Relaxed structures from a DFT study of Ca on Zn's site at the coherent twin boundary on (111) in ZnSe (F-43m)

They can include metastable forms and reference structures, such as a clean host or a free molecule. Learned potentials proposed many of the starting structures, and made any amorphous part.

A guest at one site (CaSe120Zn119), relaxed in r2SCAN:
240
Lattice="12.0207 -6.9402 0 0 13.8803 0 0 0 32.7394" pbc="T T T"
Se 6.011 -3.471 2.432
Se 10.017 -3.471 2.435
Se 0 0 2.436
Se 4.006 0 2.435
Se 8.014 0 2.422
Se 2.003 3.47 2.435
Se 6.01 3.47 2.432
Se 10.017 3.47 2.435
Se 0 6.941 2.432
Se 4.007 6.94 2.422
Se 8.014 6.94 2.435
Se 2.003 10.411 2.435
Zn 8.014 -4.627 3.249
Zn 6.014 -1.155 3.241
Zn 10.014 -1.154 3.241
Zn 4.007 2.313 3.249
Zn 8.013 2.309 3.241
Zn 2.007 5.786 3.241
Zn 6.007 5.785 3.241
Zn 4.008 9.25 3.241
Zn 0 9.253 3.249
Zn 2.003 -1.156 3.251
Zn 0 2.313 3.251
Zn 10.018 5.784 3.251
Se 8.014 -4.627 5.702
Se 2.006 -1.158 5.703
Se 6.021 -1.155 5.691
Se 10.01 -1.148 5.691
Se 0 2.317 5.703
Se 4.007 2.313 5.701
Se 8.01 2.303 5.691
Se 2.011 5.792 5.691
Se 5.999 5.786 5.691
Se 10.014 5.782 5.703
Se 4.01 9.243 5.691
Se 0 9.253 5.701
Zn 10.016 -5.783 6.523
Zn 4.023 -2.323 6.49
Zn 8.018 -2.315 6.525
Zn 2.005 1.158 6.523
Zn 6.007 1.154 6.525
Zn 10.016 1.161 6.525
Zn 0 4.646 6.49
Zn 4.003 4.625 6.525
Zn 7.997 4.617 6.49
Zn 2.004 8.101 6.525
Zn 6.014 8.094 6.525
Zn 0 11.565 6.523
Se 4.048 -2.338 8.938
Se 7.972 4.603 8.938
Se 0 4.674 8.938
Se 10.021 -5.786 8.982
Se 8.027 -2.318 8.985
Se 6 1.147 8.985
Se 1.999 1.154 8.982
Se 10.014 1.17 8.985
Se 3.994 4.622 8.985
Se 2.006 8.11 8.985
Se 6.02 8.088 8.985
Se 0 11.572 8.982
Zn 2.051 -1.185 9.74
Zn 0 2.368 9.74
Zn 9.969 5.756 9.74
Zn 8.02 -4.631 9.81
Zn 6.021 -1.164 9.803
Zn 10.018 -1.144 9.803
Zn 4.001 2.31 9.81
Zn 8.002 2.307 9.803
Zn 2.002 5.797 9.803
Zn 5.999 5.776 9.803
Zn 4.019 9.247 9.803
Zn 0 9.26 9.81
Se 2.229 -1.287 12.165
Se 0 2.575 12.165
Se 9.79 5.652 12.165
Se 8.024 -4.633 12.267
Se 6.058 -1.177 12.258
Se 10.01 -1.106 12.258
Se 3.997 2.307 12.267
Se 7.972 2.282 12.258
Se 2.01 5.835 12.258
Se 5.962 5.764 12.258
Se 4.048 9.222 12.258
Se 0 9.265 12.267
Zn 6.023 -3.478 13.089
Zn 9.987 -3.401 13.083
Ca -0.001 0 13.106
Zn 4.082 -0.009 13.083
Zn 8.014 0 13.099
Zn 9.972 3.408 13.082
Zn 2.034 3.539 13.083
Zn 5.997 3.463 13.089
Zn 4.007 6.94 13.099
Zn 7.938 6.931 13.083
Zn 0 6.955 13.089
Zn 2.049 10.349 13.083
Se 6.009 -3.47 15.544
Se 10.013 -3.472 15.543
Se 4.008 0.004 15.543
Se 2.007 3.468 15.543
Se 6.011 3.47 15.544
Se 10.02 3.467 15.543
Se 0 6.939 15.544
Se 8.013 6.944 15.543
Se 2 10.407 15.543
Se 8.014 0 15.552
Se 4.007 6.94 15.552
Se 0 0 15.85
Zn 9.977 -5.76 16.444
Zn 4.004 -2.312 16.361
Zn 8.012 -2.314 16.368
Zn 2.044 1.18 16.443
Zn 6.011 1.158 16.368
Zn 10.018 1.155 16.368
Zn 0 4.624 16.361
Zn 4.009 4.626 16.368
Zn 8.016 4.628 16.361
Zn 2.002 8.095 16.368
Zn 6.009 8.098 16.368
Zn 0 11.52 16.444
Se 4.004 -2.312 18.817
Se 8.007 -2.312 18.822
Se 6.015 1.161 18.822
Se 10.019 1.15 18.822
Se 0 4.623 18.817
Se 4.013 4.628 18.822
Se 8.017 4.628 18.816
Se 2.002 8.09 18.822
Se 6.005 8.101 18.822
Se 9.99 -5.768 18.884
Se 2.031 1.172 18.884
Se 0 11.535 18.884
Zn 6.006 -1.152 19.637
Zn 10.015 -1.163 19.637
Zn 8.02 2.315 19.637
Zn 2.005 5.777 19.637
Zn 6.015 5.788 19.637
Zn 4 9.255 19.637
Zn 7.988 -4.612 19.671
Zn 2.006 -1.158 19.652
Zn 0 2.317 19.652
Zn 4.033 2.328 19.671
Zn 10.014 5.782 19.652
Zn 0 9.223 19.671
Se 8.003 -4.621 22.115
Se 2.005 -1.158 22.104
Se 6.008 -1.155 22.09
Se 10.016 -1.16 22.09
Se 0 2.316 22.104
Se 4.018 2.319 22.115
Se 8.016 2.314 22.09
Se 2.004 5.78 22.09
Se 6.012 5.785 22.09
Se 10.015 5.782 22.104
Se 0 9.241 22.115
Se 4.004 9.254 22.09
Zn 5.999 -3.464 22.923
Zn 10.015 -3.469 22.92
Zn 0 0 22.919
Zn 4.009 0.001 22.92
Zn 8.013 0 22.912
Zn 2.005 3.471 22.92
Zn 6.021 3.476 22.924
Zn 10.017 3.468 22.92
Zn 0 6.927 22.923
Zn 4.007 6.94 22.912
Zn 8.011 6.941 22.92
Zn 2.003 10.408 22.92
Se 6.006 -3.468 25.379
Se 10.017 -3.47 25.377
Se 0 0 25.377
Se 4.007 0 25.377
Se 8.014 0 25.37
Se 2.004 3.47 25.377
Se 6.014 3.472 25.379
Se 10.017 3.469 25.377
Se 0 6.936 25.379
Se 4.007 6.94 25.37
Se 8.013 6.94 25.377
Se 2.003 10.41 25.377
Zn 8.012 -4.626 26.19
Zn 2.003 -1.157 26.192
Zn 6.011 -1.155 26.193
Zn 10.015 -1.157 26.193
Zn 0 2.313 26.192
Zn 4.009 2.314 26.19
Zn 8.015 2.312 26.193
Zn 2.006 5.783 26.193
Zn 6.01 5.786 26.193
Zn 10.017 5.783 26.192
Zn 0 9.251 26.19
Zn 4.005 9.252 26.193
Se 8.014 -4.627 28.64
Se 2.003 -1.157 28.643
Se 6.011 -1.157 28.643
Se 10.017 -1.157 28.643
Se 0 2.313 28.643
Se 4.006 2.313 28.64
Se 8.014 2.313 28.643
Se 2.004 5.784 28.643
Se 6.01 5.784 28.643
Se 10.017 5.783 28.643
Se 0 9.254 28.64
Se 4.007 9.253 28.643
Zn 10.017 -5.784 29.456
Zn 4.007 -2.314 29.456
Zn 8.014 -2.315 29.455
Zn 2.003 1.157 29.456
Zn 6.009 1.157 29.455
Zn 10.018 1.157 29.455
Zn 0 4.627 29.456
Zn 4.007 4.626 29.455
Zn 8.014 4.627 29.456
Zn 2.003 8.097 29.455
Zn 6.011 8.097 29.455
Zn 0 11.567 29.456
Se 10.017 -5.784 31.908
Se 4.007 -2.314 31.908
Se 8.014 -2.315 31.906
Se 2.003 1.156 31.908
Se 6.008 1.157 31.906
Se 10.018 1.158 31.906
Se 0 4.627 31.908
Se 4.006 4.625 31.906
Se 8.014 4.627 31.908
Se 2.002 8.098 31.906
Se 6.012 8.097 31.906
Se 0 11.567 31.908
Zn 6.011 -3.47 32.721
Zn 10.018 -3.471 32.723
Zn 0 0 32.723
Zn 4.006 0 32.723
Zn 8.014 0 32.712
Zn 2.003 3.47 32.723
Zn 6.01 3.47 32.721
Zn 10.017 3.471 32.723
Zn 0 6.941 32.721
Zn 4.007 6.94 32.712
Zn 8.014 6.94 32.723
Zn 2.003 10.411 32.723

A guest at one site (CaSe120Zn119), relaxed in r2SCAN:
240
Lattice="12.0207 -6.9402 0 0 13.8803 0 0 0 32.7394" pbc="T T T"
Ca 0 0 0.008
Zn 8.014 0 0.001
Zn 4.007 6.94 0.001
Se 6.012 -3.471 2.446
Se 10.02 -3.468 2.445
Se 4.008 -0.003 2.445
Se 2.001 3.473 2.445
Se 6.01 3.47 2.446
Se 10.014 3.471 2.445
Se 0 6.941 2.446
Se 8.013 6.937 2.445
Se 2.007 10.411 2.445
Se 8.014 0 2.454
Se 4.007 6.94 2.454
Se 0 0 2.751
Zn 8.016 -4.628 3.264
Zn 2.044 -1.18 3.343
Zn 6.011 -1.158 3.269
Zn 10.019 -1.155 3.269
Zn 4.005 2.312 3.264
Zn 8.012 2.314 3.269
Zn 0 2.361 3.344
Zn 2.003 5.785 3.269
Zn 6.01 5.782 3.269
Zn 9.977 5.76 3.343
Zn 0 9.256 3.264
Zn 4.009 9.254 3.269
Se 8.017 -4.628 5.719
Se 6.015 -1.161 5.723
Se 10.019 -1.151 5.723
Se 4.005 2.312 5.719
Se 8.008 2.312 5.723
Se 2.002 5.79 5.723
Se 6.006 5.779 5.723
Se 0 9.256 5.719
Se 4.013 9.252 5.723
Se 2.031 -1.172 5.783
Se 0 2.345 5.783
Se 9.99 5.768 5.783
Zn 8.02 -2.314 6.544
Zn 6.007 1.152 6.544
Zn 10.015 1.162 6.544
Zn 4.001 4.626 6.544
Zn 2.006 8.102 6.544
Zn 6.014 8.092 6.544
Zn 10.015 -5.782 6.558
Zn 4.033 -2.328 6.578
Zn 2.007 1.158 6.558
Zn 7.989 4.612 6.578
Zn 0 4.656 6.578
Zn 0 11.564 6.558
Se 10.017 -5.783 9.016
Se 4.016 -2.319 9.028
Se 8.017 -2.314 9.004
Se 2.005 1.157 9.016
Se 6.009 1.154 9.004
Se 10.016 1.16 9.004
Se 0 4.637 9.028
Se 4.004 4.626 9.004
Se 8.005 4.622 9.028
Se 2.005 8.1 9.004
Se 6.013 8.094 9.004
Se 0 11.566 9.016
Zn 8.013 -4.626 9.826
Zn 2.006 -1.158 9.828
Zn 6.019 -1.156 9.83
Zn 10.013 -1.15 9.83
Zn 0 2.316 9.828
Zn 4.009 2.314 9.826
Zn 8.011 2.306 9.83
Zn 2.008 5.79 9.83
Zn 6.003 5.784 9.83
Zn 10.015 5.782 9.828
Zn 4.011 9.246 9.83
Zn 0 9.252 9.826
Se 8.013 -4.626 12.277
Se 2.004 -1.157 12.279
Se 6.013 -1.155 12.28
Se 10.015 -1.155 12.28
Se 0 2.314 12.279
Se 4.008 2.314 12.277
Se 8.014 2.311 12.28
Se 2.006 5.785 12.28
Se 6.008 5.785 12.28
Se 10.017 5.783 12.279
Se 0 9.252 12.277
Se 4.007 9.251 12.28
Zn 6.01 -3.47 13.091
Zn 10.017 -3.47 13.091
Zn 0 0 13.092
Zn 4.008 0.001 13.091
Zn 8.014 0 13.098
Zn 2.004 3.47 13.091
Zn 6.011 3.471 13.091
Zn 10.018 3.47 13.091
Zn 0 6.939 13.091
Zn 4.007 6.94 13.098
Zn 8.014 6.941 13.091
Zn 2.003 10.41 13.091
Se 6.01 -3.47 15.543
Se 10.017 -3.47 15.542
Se 0 0 15.544
Se 4.007 0 15.542
Se 8.014 0 15.547
Se 2.004 3.47 15.542
Se 6.011 3.471 15.543
Se 10.018 3.47 15.542
Se 0 6.94 15.543
Se 4.007 6.94 15.547
Se 8.014 6.94 15.542
Se 2.003 10.41 15.542
Zn 10.017 -5.783 16.357
Zn 4.007 -2.313 16.357
Zn 8.014 -2.314 16.357
Zn 2.004 1.157 16.357
Zn 6.01 1.158 16.357
Zn 10.018 1.157 16.357
Zn 0 4.626 16.357
Zn 4.007 4.626 16.357
Zn 8.014 4.627 16.357
Zn 2.002 8.097 16.357
Zn 6.011 8.098 16.357
Zn 0 11.567 16.357
Se 10.017 -5.783 18.808
Se 4.007 -2.313 18.809
Se 8.013 -2.314 18.808
Se 2.004 1.157 18.808
Se 6.01 1.158 18.808
Se 10.018 1.157 18.808
Se 0 4.627 18.809
Se 4.008 4.626 18.808
Se 8.014 4.627 18.809
Se 2.002 8.097 18.808
Se 6.011 8.098 18.808
Se 0 11.567 18.808
Zn 8.014 -4.627 19.624
Zn 2.003 -1.156 19.622
Zn 6.011 -1.155 19.62
Zn 10.016 -1.157 19.62
Zn 0 2.313 19.622
Zn 4.007 2.313 19.624
Zn 8.015 2.312 19.62
Zn 2.005 5.783 19.62
Zn 6.01 5.785 19.62
Zn 10.018 5.784 19.622
Zn 0 9.254 19.624
Zn 4.006 9.253 19.62
Se 8.012 -4.625 22.075
Se 2.003 -1.156 22.073
Se 6.011 -1.153 22.071
Se 10.014 -1.158 22.071
Se 0 2.313 22.073
Se 4.009 2.315 22.075
Se 8.016 2.311 22.071
Se 2.007 5.782 22.071
Se 6.01 5.787 22.071
Se 10.018 5.784 22.073
Se 0 9.251 22.075
Se 4.004 9.251 22.071
Zn 6.004 -3.466 22.886
Zn 10.018 -3.47 22.892
Zn 0 0 22.896
Zn 4.007 0 22.892
Zn 8.014 0 22.899
Zn 2.003 3.47 22.892
Zn 6.017 3.474 22.886
Zn 10.017 3.47 22.892
Zn 0 6.933 22.886
Zn 4.007 6.94 22.899
Zn 8.014 6.94 22.892
Zn 2.004 10.41 22.892
Se 5.993 -3.46 25.34
Se 10.016 -3.472 25.348
Se 4.006 0.002 25.348
Se 2.005 3.468 25.348
Se 6.028 3.48 25.34
Se 10.02 3.47 25.348
Se 0 6.92 25.34
Se 8.015 6.943 25.348
Se 2.001 10.41 25.348
Se 0 0 25.354
Se 8.014 0 25.358
Se 4.007 6.94 25.358
Zn 7.995 -4.616 26.138
Zn 4.025 2.324 26.138
Zn 0 9.232 26.138
Zn 2.005 -1.157 26.169
Zn 6.006 -1.152 26.174
Zn 10.015 -1.163 26.174
Zn 0 2.314 26.169
Zn 8.02 2.315 26.174
Zn 2.006 5.777 26.174
Zn 6.015 5.788 26.174
Zn 10.017 5.783 26.169
Zn 4 9.255 26.174
Se 7.973 -4.603 28.58
Se 2 -1.155 28.622
Se 10.015 -1.17 28.627
Se 6 -1.148 28.627
Se 0 2.309 28.622
Se 4.048 2.337 28.58
Se 8.026 2.318 28.627
Se 2.006 5.77 28.627
Se 6.021 5.792 28.627
Se 10.021 5.786 28.622
Se 0 9.207 28.58
Se 3.995 9.258 28.627
Zn 9.971 -5.756 29.378
Zn 8.002 -2.308 29.443
Zn 10.018 1.143 29.443
Zn 2.051 1.184 29.378
Zn 6.021 1.164 29.443
Zn 4.019 4.633 29.443
Zn 2.003 8.084 29.443
Zn 6 8.104 29.443
Zn 0 11.513 29.378
Zn 4.001 -2.31 29.451
Zn 0 4.619 29.451
Zn 8.02 4.631 29.451
Se 9.791 -5.653 31.804
Se 2.23 1.287 31.804
Se 0 11.306 31.804
Se 3.996 -2.307 31.909
Se 7.973 -2.282 31.899
Se 10.011 1.105 31.898
Se 6.058 1.177 31.898
Se 0 4.615 31.909
Se 8.025 4.633 31.909
Se 4.048 4.658 31.898
Se 2.01 8.045 31.899
Se 5.962 8.117 31.899
Zn 5.998 -3.463 32.73
Zn 9.972 -3.409 32.724
Zn 4.082 0.009 32.724
Zn 9.988 3.4 32.724
Zn 2.049 3.531 32.724
Zn 6.024 3.478 32.73
Zn 0 6.925 32.731
Zn 7.939 6.949 32.724
Zn 2.033 10.34 32.724
